Relaxed surfaces of Ti3Se4 (C2/m)

Miller indices refer to the conventional cell with roughly a = 13.6 Å, b = 3.6 Å, c = 6.4 Å, beta = 117.3°. A slab's termination, or an adsorbate's site, needn't be the most stable one. Unless it was free, the lattice is the bulk crystal's, which may come from another functional.

A (20-1) slab (8 Se and 6 Ti atoms), relaxed in r2SCAN:
14
Lattice="3.6163 0 0 -1.8081 6.889 0 0 0 23.7402" pbc="T T F"
Se 1.808 6.579 7.327
Se 1.808 2.996 7.706
Ti 0 4.798 7.99
Ti 1.808 0.692 8.991
Ti 1.808 3.509 10.244
Se 0 5.335 10.381
Se 0 1.61 10.695
Se 1.808 3.573 13.046
Se 0 6.737 13.359
Ti 0 1.674 13.496
Ti 0 4.492 14.75
Ti 1.808 0.386 15.75
Se 0 2.188 16.034
Se 1.808 5.493 16.414

A (20-1) slab with H added as an adsorbate (1 H, 16 Se and 12 Ti atoms, net moment 0.2 μB), relaxed in r2SCAN with the first 14 atoms held:
29
Lattice="1.8081 6.889 0 -7.2325 0 0 0 0 23.7402" pbc="T T F"
Se -5.424 6.579 6.077
Se -1.808 6.579 6.077
Se -5.424 2.996 6.456
Se -1.808 2.996 6.456
Ti -3.616 4.798 6.74
Ti 0 4.798 6.74
Ti -5.424 0.692 7.741
Ti -1.808 0.692 7.741
Ti -5.424 3.509 8.994
Ti -1.808 3.509 8.994
Se -3.616 5.335 9.131
Se 0 5.335 9.131
Se -3.616 1.61 9.445
Se 0 1.61 9.445
Se -5.417 3.552 11.659
Se -1.812 3.622 11.882
Ti -3.599 1.684 12.244
Ti -0.017 1.718 12.238
Se -3.637 6.765 12.151
Se 0.021 6.754 12.156
Ti -3.907 4.541 13.577
Ti 0.296 4.529 13.576
H -5.419 3.743 14.06
Ti -5.38 0.443 14.537
Ti -1.841 0.462 14.535
Se -3.614 2.237 14.801
Se 0.006 2.23 14.789
Se -1.802 5.516 15.096
Se -5.426 5.766 15.436

A (20-1) slab with H added as an adsorbate (1 H, 16 Se and 12 Ti atoms, net moment 0.2 μB), relaxed in r2SCAN with the first 14 atoms held:
29
Lattice="1.8081 6.889 0 -7.2325 0 0 0 0 23.7402" pbc="T T F"
Se -5.424 6.579 6.077
Se -1.808 6.579 6.077
Se -5.424 2.996 6.456
Se -1.808 2.996 6.456
Ti -3.616 4.798 6.74
Ti 0 4.798 6.74
Ti -5.424 0.692 7.741
Ti -1.808 0.692 7.741
Ti -5.424 3.509 8.994
Ti -1.808 3.509 8.994
Se -3.616 5.335 9.131
Se 0 5.335 9.131
Se -3.616 1.61 9.445
Se 0 1.61 9.445
Se -5.433 3.59 11.796
Se -1.801 3.587 11.797
Se -3.618 6.752 12.105
Ti -3.618 1.696 12.222
Ti -0.001 1.691 12.234
Se -0.002 6.764 12.16
Ti -3.625 4.506 13.482
Ti 0.009 4.541 13.541
Ti -5.429 0.376 14.504
Ti -1.802 0.44 14.659
Se -3.637 2.202 14.77
Se 0.022 2.208 14.781
Se -1.837 5.447 15.131
Se -5.396 5.457 15.143
H -1.812 0.317 16.37

A (20-1) slab (16 Se and 12 Ti atoms), relaxed in r2SCAN with the first 14 atoms held:
28
Lattice="1.8081 6.889 0 -7.2325 0 0 0 0 23.7402" pbc="T T F"
Se -5.424 6.579 6.077
Se -1.808 6.579 6.077
Se -5.424 2.996 6.456
Se -1.808 2.996 6.456
Ti -3.616 4.798 6.74
Ti 0 4.798 6.74
Ti -5.424 0.692 7.741
Ti -1.808 0.692 7.741
Ti -5.424 3.509 8.994
Ti -1.808 3.509 8.994
Se -3.616 5.335 9.131
Se 0 5.335 9.131
Se -3.616 1.61 9.445
Se 0 1.61 9.445
Se -5.424 3.556 11.759
Se -1.809 3.591 11.832
Se -3.618 6.739 12.109
Se 0.003 6.735 12.115
Ti -3.611 1.672 12.248
Ti -0.006 1.677 12.244
Ti -3.71 4.498 13.498
Ti 0.093 4.484 13.506
Ti -5.402 0.387 14.501
Ti -1.83 0.392 14.503
Se -3.62 2.198 14.783
Se 0.003 2.179 14.787
Se -1.808 5.48 15.13
Se -5.425 5.512 15.197
